Relaxed structures: amorphous La62Ti26Nb12 oxide

A learned potential made each cell by melting and quenching, and DFT then relaxed it at 0 K.

A cell of the glass, with its volume free (La22Nb4O63Ti10), relaxed in r2SCAN+rVV10:
99
Lattice="11.3189 0 0 0 11.3189 0 0 0 11.3189" pbc="T T T"
O 5.576 7.116 0.042
La 4.76 0.948 0.139
O 1.921 2.063 0.204
O 8.6 10.415 0.5
Ti 6.084 4.071 0.633
La 8.611 1.378 0.838
O 5.72 9.964 0.874
O 1.05 10.738 0.859
Ti 0.553 1.052 1.188
Ti 1.941 7.357 1.165
O 6.48 2.481 1.404
O 3.018 5.953 1.449
O 0.438 6.256 1.407
O 10.438 3.327 1.538
La 7.448 7.198 1.573
La 1.657 4.105 1.724
O 3.695 8.463 1.755
La 10.351 9.524 1.786
O 8.828 5.317 1.985
O 6.005 5.078 2.083
O 10.311 0.531 2.214
O 4.453 0.974 2.508
O 1.235 8.389 2.681
O 1.294 1.7 2.904
Nb 9.55 4.047 3.149
O 9.137 7.974 3.124
O 6.129 7.846 3.32
La 5.082 9.964 3.342
O 3.476 3.347 3.377
La 4.336 6.291 3.387
Ti 2.986 1.427 3.55
O 8.536 2.507 3.519
O 0.1 4.245 3.729
La 5.987 2.81 3.803
La 11.053 6.75 3.974
O 2.919 10.785 3.966
Ti 1.761 9.368 4.141
O 2.08 6.017 4.219
O 0.157 10.217 4.208
O 6.38 0.628 4.525
La 10.493 0.999 4.536
O 9.182 5.149 4.689
O 6.299 5.265 4.777
O 3.528 8.262 4.909
La 7.656 7.447 5.156
O 2.895 1.761 5.346
La 1.884 3.947 5.375
O 1.074 8.245 5.53
O 6.292 9.46 5.528
O 8.895 10.628 5.469
O 3.843 5.372 5.941
Ti 2.443 6.988 5.926
Ti 7.164 11.021 5.864
O 9.796 7.336 6.004
O 11.073 2.965 6.272
O 5.679 3.088 6.341
Nb 5.652 5.007 6.514
O 0.108 0.384 6.611
O 1.042 5.744 6.699
La 10.648 9.435 6.683
La 9.882 5.055 7.025
O 6.026 6.914 7
La 4.679 9.014 7.328
O 8.935 1.538 7.379
La 2.857 1.081 7.502
O 7.532 4.761 7.54
Ti 10.697 1.786 7.639
O 3.089 7.322 7.595
O 6.523 11.294 7.573
O 2.795 10.279 7.829
La 6.985 2.409 8.305
O 8.412 8.139 8.484
O 0.443 8.208 8.527
O 5.011 4.776 8.613
O 2.316 3.535 8.698
O 0.964 1.197 8.863
O 10.558 3.238 8.977
La 1.599 6.175 9.003
O 4.568 1.952 9.07
O 10.45 6.135 9.123
O 10.042 9.989 9.118
La 6.803 6.56 9.289
Ti 3.961 3.599 9.455
O 5.628 8.823 9.47
Nb 10.058 8.065 9.592
La 7.599 10.259 9.667
La 1.37 10.038 9.856
Ti 0.737 2.648 10.06
O 7.023 1.117 10.328
O 3.635 10.403 10.629
O 0.92 4.42 10.735
O 7.407 4.458 10.752
O 2.581 7.858 10.757
O 8.754 7.202 10.905
O 10.782 1.553 11.033
O 11.16 8.467 11.12
La 9.933 5.01 11.172
O 4.386 3.616 11.265
Nb 4.52 8.766 11.314

A cell of the glass, with its volume free (La23Nb5O65Ti9), relaxed in r2SCAN+rVV10:
102
Lattice="11.6191 0 0 0 11.6191 0 0 0 11.6191" pbc="T T T"
O 6.442 6.048 0.014
O 6.456 0.191 0.351
O 10.856 1.394 0.354
O 7.52 3.424 0.467
O 1.128 8.496 0.876
O 10.316 10.434 1.083
La 5.449 4.288 1.23
La 0.393 3.567 1.255
O 9.98 7.247 1.293
Nb 2.87 8.009 1.501
O 3.65 6.189 1.65
Ti 2.632 0.69 1.778
O 9.888 4.571 1.762
O 8.463 0.873 2.019
O 2.278 2.365 1.963
Ti 10.189 0.456 2.097
Ti 6.309 0.655 2.109
O 4.409 0.362 2.272
O 3.741 9.355 2.276
O 1.169 11.31 2.274
O 6.265 2.444 2.71
Ti 9.373 6.212 2.809
La 11.244 8.918 2.764
O 10.861 1.978 2.946
O 7.664 5.605 2.888
La 8.626 3.133 3.025
O 1.694 4.622 3.312
O 2.054 7.392 3.306
O 6.627 10.952 3.289
Ti 3.155 5.586 3.387
O 4.738 4.514 3.463
O 10.159 10.895 3.65
O 9.352 7.846 3.883
O 10.245 5.366 4.238
La 4.484 10.665 4.373
Ti 5.561 3.025 4.528
La 8.157 9.772 4.783
O 4.96 1.401 4.91
La 0.028 0.491 5.022
O 7.282 3.509 4.98
La 6.387 6.145 4.973
O 3.673 6.392 5.016
O 0.431 8.561 5.039
O 6.136 8.591 5.159
La 0.38 4 5.293
Nb 2.071 7.69 5.331
O 2.251 0.405 5.736
O 10.367 2.297 5.707
O 3.091 9.269 5.653
O 4.752 3.838 5.987
O 1.167 6.25 6.146
La 10.298 6.929 6.131
O 8.223 5.76 6.583
O 7.941 11.378 6.598
O 8.967 8.705 6.719
O 11.47 10.745 6.837
O 5.024 11.089 6.798
La 3.636 1.889 6.885
La 8.746 3.357 6.981
O 1.9 3.569 7.002
O 10.73 4.699 7.123
O 5.793 6.365 7.169
La 3.649 5.294 7.445
La 5.411 8.621 7.44
O 2.856 7.675 7.506
La 1.993 10.521 7.565
Nb 6.476 0.11 7.799
O 6.96 1.955 7.842
La 9.597 10.397 8.137
Ti 7.66 6.17 8.331
O 2.566 0.862 8.869
O 6.942 10.295 8.919
O 3.88 3.316 8.952
La 0.36 4.261 8.976
O 3.86 9.492 9.037
O 7.382 4.582 9.093
O 9.303 6.501 9.191
O 5.193 0.722 9.336
O 6.768 7.585 9.286
O 11.218 0.396 9.413
Nb 2.735 7.811 9.43
O 9.823 3.095 9.502
O 1.455 6.402 9.469
O 4.277 6.6 9.565
O 1.262 9.099 9.698
O 8.547 0.574 10.114
Nb 3.165 2.127 10.198
La 6.685 2.339 10.181
O 9.988 9.395 10.217
Ti 10.099 1.478 10.276
O 1.604 2.979 10.706
Ti 5.681 7.355 10.725
La 11.152 7.429 10.716
La 4.661 10.64 10.926
O 11.241 5.076 11.083
La 8.828 5.074 11.224
La 0.533 10.822 11.242
O 3.591 8.204 11.331
O 2.683 0.348 11.55
O 4.586 2.556 11.459
La 8.204 10.139 11.47
O 6.186 8.925 11.557

A cell of the glass, with its volume free (La22Nb4O61Ti9), relaxed in r2SCAN+rVV10:
96
Lattice="11.3197 0 0 0 11.3197 0 0 0 11.3197" pbc="T T T"
O 7.31 10.496 0.304
O 9.172 4.185 0.545
O 4.713 0.135 0.703
Ti 0.206 0.176 0.699
O 8.027 6.721 0.734
O 0.086 5.836 1.041
Nb 5.628 4.102 1.104
O 4.048 3.148 1.245
Ti 0.505 7.914 1.172
Nb 9.432 5.817 1.473
O 2.319 7.662 1.479
O 5.217 9.006 1.712
Ti 6.029 10.769 1.718
O 4.651 5.811 1.803
O 0.515 9.833 1.892
La 2.978 10.055 1.94
La 2.449 5.053 2.03
O 10.093 7.776 2.007
O 7.285 1.078 2.06
O 10.396 0.994 2.156
O 6.56 3.93 2.672
O 2.141 0.819 2.935
Ti 8.783 0.849 3.045
O 1.003 3.483 3.185
O 9.144 5.4 3.22
O 5.496 11.122 3.459
La 5.196 7.317 3.621
O 8.883 10.508 3.686
O 3.64 3.408 3.808
La 5.807 2.145 4.03
Nb 2.12 2.291 4.125
O 7.164 8.146 4.114
La 0.067 10.831 4.079
O 2.94 6.053 4.213
O 2.25 9.601 4.288
O 8.652 2.008 4.431
La 9.272 7.513 4.387
La 10.282 3.764 4.544
O 0.549 1.575 5.13
O 11.044 6.031 5.294
O 4.783 9.102 5.342
O 10.926 9.049 5.391
La 7.038 10.123 5.43
Ti 3.584 4.832 5.497
La 1.467 7.551 5.628
Ti 3.39 10.252 5.565
O 3.408 0.787 5.651
O 5.223 6.099 5.656
O 8.208 5.061 5.806
O 2.273 3.4 5.901
O 5.168 3.689 5.891
O 6.503 1.048 6.036
Ti 6.609 4.962 6.52
O 9.111 10.821 6.57
O 8.861 7.89 6.71
O 10.438 3.32 6.781
O 2.831 5.816 6.87
O 2.754 9.296 6.983
Ti 10.326 9.589 7.245
La 8.536 1.744 7.271
La 1.022 2.205 7.374
La 10.441 5.805 7.523
La 4.514 7.56 7.535
La 4.992 1.955 7.59
O 6.442 9.129 7.621
O 0.265 8.001 7.736
O 6.903 3.584 7.791
O 0.239 10.852 7.782
O 6.641 6.292 7.913
Nb 7.842 7.94 8.346
O 3.176 3.129 8.72
O 0.799 4.586 8.687
O 9.158 9.275 8.88
O 7.046 0.916 8.994
O 3.89 0.487 9.07
Ti 2.599 4.802 9.186
O 9.01 6.532 9.225
La 1.691 9.511 9.212
O 9.378 2.811 9.442
O 3.66 6.245 9.359
O 3.933 8.874 9.625
La 5.712 10.436 9.687
La 7.609 4.687 9.767
O 6.869 8.215 10.052
La 11.191 3.832 10.752
O 0.167 8.335 10.844
La 3.127 1.718 10.899
O 2.24 4.378 10.931
O 5.801 5.317 10.894
La 8.267 1.39 10.983
O 10.186 11.028 11.012
O 6.548 2.928 11.209
La 4.814 7.316 11.204
O 0.734 1.838 11.305
La 8.948 8.859 11.254
O 1.903 10.893 11.282

A cell of the glass, with its volume free (La22Nb4O63Ti10), relaxed in r2SCAN+rVV10:
99
Lattice="11.3798 0 0 0 11.3798 0 0 0 11.3798" pbc="T T T"
Nb 4.695 5.223 0.544
Ti 0.292 8.868 0.658
O 8.312 6.547 0.828
O 7.453 8.872 0.966
La 3.177 10.663 0.969
La 7.885 4.102 1.139
La 1.782 3.47 1.281
O 10.435 4.389 1.336
O 0.613 1.567 1.351
O 6.219 2.131 1.502
O 4.029 3.828 1.621
O 3.984 6.695 1.629
Ti 9.21 8.247 1.714
O 1.563 9.144 1.921
O 10.215 9.801 1.868
O 10.713 7.086 2.043
O 6.156 5.246 2.083
O 8.019 0.062 2.287
La 10.305 0.885 2.539
La 6.129 7.543 2.538
O 4.374 9.264 2.585
O 8.542 2.536 2.8
Ti 6.983 1.482 2.925
Nb 10.639 5.23 2.975
O 1.251 5.402 2.994
La 2.417 7.46 3.186
O 3.091 0.03 3.306
O 8.369 8.224 3.372
O 8.865 5.246 3.622
O 2.636 2.834 3.817
La 4.959 4.268 3.949
O 6.011 0.115 3.973
O 10.98 3.584 3.954
Nb 4.544 10.223 4.215
La 8.017 10.287 4.537
Ti 2.681 1.202 4.64
O 6.601 2.602 4.659
O 6.214 6.145 4.74
O 5.952 8.947 4.659
O 9.458 0.779 4.83
O 3.371 5.99 4.778
La 8.876 3.197 5.121
La 1.613 4.444 5.236
O 3.318 9.116 5.222
O 10.888 6.126 5.408
La 8.306 6.95 5.39
O 1.209 0.767 5.535
O 4.031 0.368 5.689
O 3.827 3.387 6.164
La 4.807 7.383 6.258
O 9.16 9.117 6.398
O 6.996 10.665 6.806
La 10.486 0.505 6.929
La 5.933 1.378 6.923
O 11.26 3.816 6.912
O 8.657 5.065 6.878
Ti 10.458 5.441 7.034
O 7.048 7.681 7.257
La 2.722 10.363 7.343
O 8.485 2.066 7.439
Ti 7.838 9.392 7.75
Ti 3.744 3.972 7.838
O 2.055 4.991 7.833
O 4.617 5.664 7.963
O 1.714 8.363 7.991
O 4.465 8.815 8.16
O 0.681 10.949 8.279
O 5.321 3.118 8.422
O 10.903 6.337 8.507
O 2.419 2.605 8.637
Ti 0.971 3.677 8.624
O 4.573 0.102 8.655
O 10.842 2.125 8.709
La 6.822 5.23 8.749
O 9.155 10.387 8.729
La 11.072 8.859 8.912
Nb 8.934 2.224 9.383
La 2.965 7.181 9.474
O 8.358 6.781 9.558
O 6.886 9.252 9.643
Ti 5.034 9.945 9.613
O 7.262 1.398 9.733
O 8.739 3.969 9.98
La 0.735 1.034 10.365
O 0.626 3.997 10.355
O 3.618 9.243 10.538
La 4.979 1.961 10.585
O 3.333 5.028 10.673
La 10.399 5.963 10.809
O 5.809 6.813 10.802
Ti 7.408 7.641 10.81
O 9.63 1.264 10.934
O 6.058 4.203 10.918
O 0.913 7.48 10.902
O 0.787 10.199 10.964
O 9.866 8.45 11.145
La 7.903 10.927 11.207
O 5.448 11.05 11.193
O 2.883 1.442 11.363

A cell of the glass, with its volume free (La23Nb5O65Ti9), relaxed in r2SCAN+rVV10:
102
Lattice="11.7486 0 0 0 11.7486 0 0 0 11.7486" pbc="T T T"
O 1.757 7.326 0.162
O 9.228 4.437 0.433
O 4.05 8.773 0.547
O 5.971 11.664 0.526
O 0.727 10.02 0.767
O 0.228 1.027 0.93
La 2.071 5.107 0.888
La 4.638 1.899 0.957
O 10.1 6.991 1.009
O 0.02 3.731 1.079
La 8.234 10.992 1.08
O 3.296 11.25 1.057
La 5.892 7.518 1.278
O 2.507 2.763 1.82
O 4.005 5.924 1.994
O 7.002 9.262 2.096
Ti 0.795 2.422 2.211
La 2.251 8.488 2.276
Ti 0.195 11.15 2.253
O 5.645 3.69 2.538
La 10.573 5.149 2.562
O 10.26 10.766 2.561
O 0.984 6.363 2.731
O 8.078 0.473 3.183
O 4.881 1.105 3.226
O 1.11 10.092 3.421
O 0.355 1 3.451
Nb 4.849 5.026 3.511
O 0.486 3.628 3.677
O 5.832 6.689 3.737
O 8.791 4.365 3.79
La 7.188 2.44 4.042
La 6.962 10.29 4.188
O 2.792 7.952 4.526
O 3.358 4.558 4.595
La 10.118 0.347 4.748
Nb 4.377 0.449 4.848
O 4.649 10.232 4.852
O 2.499 0.244 5.034
La 1.463 6.029 5.008
O 6.05 4.456 5.144
La 8.031 5.923 5.244
O 10.286 7.228 5.32
O 7.801 8.305 5.289
O 6.265 0.538 5.439
La 1.587 2.439 5.457
La 4.823 7.982 5.747
O 11.067 10.043 5.719
La 1.685 9.883 5.766
O 8.64 1.931 5.861
O 8.585 10.68 5.861
O 4.104 1.982 6.017
Nb 9.581 8.873 6.003
O 11.567 1.347 6.526
O 0.318 4.36 6.676
O 3.492 6.31 6.844
O 1.041 7.593 6.847
La 4.628 4.189 6.959
O 9.088 5.243 7.116
La 9.974 3.134 7.316
O 3.365 8.944 7.41
La 7.393 0.463 7.46
O 1.662 11.44 7.737
O 2.599 3.137 7.788
O 6.01 8.422 7.825
O 9.603 8.422 7.78
La 10.958 6.342 7.894
Ti 2.453 7.379 8.028
O 5.169 11.094 8.007
Ti 0.09 0.454 8.22
La 3.607 0.96 8.438
O 5.793 2.281 8.406
O 9.888 0.838 8.491
O 6.112 5.006 8.671
O 1.604 5.746 8.805
Ti 4.83 9.459 8.757
O 8.127 10.615 8.906
Nb 1.37 3.922 9.035
O 0.797 1.702 9.35
O 11.215 4.063 9.333
O 8.461 3.137 9.444
O 1.382 8.307 9.512
La 7.752 8.345 9.458
Nb 6.635 3.506 9.592
O 3.867 7.445 9.554
O 11.436 10.865 9.656
Ti 9.567 11.217 9.848
O 9.871 6.785 10.045
O 3.294 10.099 10.128
O 5.824 9.481 10.351
O 3.908 0.778 10.7
O 2.204 3.746 10.65
Ti 2.851 8.308 10.693
O 9.301 9.671 11.02
La 1.61 0.012 11.112
La 10.336 2.7 11.078
La 11.334 8.488 11.133
O 9.183 0.656 11.18
O 5.895 3.345 11.256
O 7.409 6.844 11.433
Ti 9.081 6.129 11.564
Ti 4.558 10.692 11.642

A cell of the glass, with its volume free (La22Nb4O61Ti9), relaxed in r2SCAN+rVV10:
96
Lattice="11.2688 0 0 0 11.2688 0 0 0 11.2688" pbc="T T T"
O 6.536 2.484 0.101
La 7.878 4.648 0.108
La 4.474 0.094 0.374
O 10.429 5.292 0.37
O 10.456 7.87 0.392
O 3.44 8.808 0.497
La 4.15 6.504 0.604
O 0.873 9.984 0.741
O 5.587 4.723 0.887
O 6.427 7.715 0.903
La 8.321 1.076 1.147
O 10.697 1.313 1.123
O 3.998 2.408 1.182
O 1.342 3.764 1.667
Nb 10.366 6.599 1.792
O 8.167 9.633 1.977
O 6.112 0.552 2.129
La 1.591 1.481 2.255
O 8.115 3.431 2.299
O 8.616 6.906 2.255
La 2.29 8.868 2.538
Nb 6.882 8.247 2.62
La 5.667 3.202 2.682
O 3.21 6.547 2.71
O 0.403 7.308 2.927
O 3.563 11.076 2.869
O 10.253 4.989 3.174
O 5.346 9.12 3.157
O 9.024 1.152 3.461
Ti 9.656 2.968 3.513
La 1.433 4.892 3.524
O 6.363 6.536 3.502
O 0.838 10.692 3.575
Ti 5.263 11.232 3.588
La 9.944 10.052 3.781
O 0.068 2.703 4.054
O 2.585 2.052 4.244
O 5.335 1.633 4.434
O 4.278 4.3 4.439
La 8.321 5.731 4.522
O 8.127 8.41 4.476
La 4.587 6.703 4.943
O 2.792 8.546 4.921
O 6.371 10.591 5.001
O 8.905 3.39 5.112
La 2.145 11.076 5.431
La 7.607 1.347 5.618
Nb 3.413 2.998 5.598
O 8.933 10.697 5.722
O 1.828 3.994 5.938
O 11.095 8.92 5.966
Nb 7.414 9.334 6.058
O 6.498 5.181 6.304
O 6.159 7.993 6.377
O 9.29 6.247 6.517
Ti 2.062 8.054 6.507
O 3.506 1.38 6.61
O 0.574 0.833 6.748
La 10.94 2.944 6.749
O 0.824 6.61 6.734
Ti 10.508 7.54 6.997
O 3.372 6.987 7.151
O 6.405 2.371 7.3
O 4.041 3.989 7.344
O 8.667 8.662 7.425
Ti 5.83 4.021 7.54
O 2.11 9.569 7.462
O 9.185 1.559 7.597
O 6.806 10.684 7.65
La 10.249 10.676 7.786
La 7.42 6.657 8.084
La 2.185 5.164 8.359
La 2.49 1.097 8.727
O 1.171 2.987 8.675
O 10.847 8.059 8.785
O 10.895 5.135 8.915
Ti 5.783 9.963 9.014
O 6.59 4.485 9.137
La 7.47 1.661 9.257
O 6.331 8.309 9.379
O 4.03 10.341 9.423
O 0.68 10.843 9.396
O 4.519 1.843 9.828
La 1.956 8.912 9.915
Ti 10.757 6.522 9.996
O 8.72 6.624 10.025
O 1.429 6.657 10.232
O 3.617 4.632 10.327
O 6.561 10.816 10.457
O 9.489 10.941 10.53
O 9.091 2.828 10.592
La 0.163 3.292 10.862
La 8.306 8.835 10.924
Ti 4.695 3.271 10.971
Ti 0.069 0 11.116
O 1.662 1.225 11.072
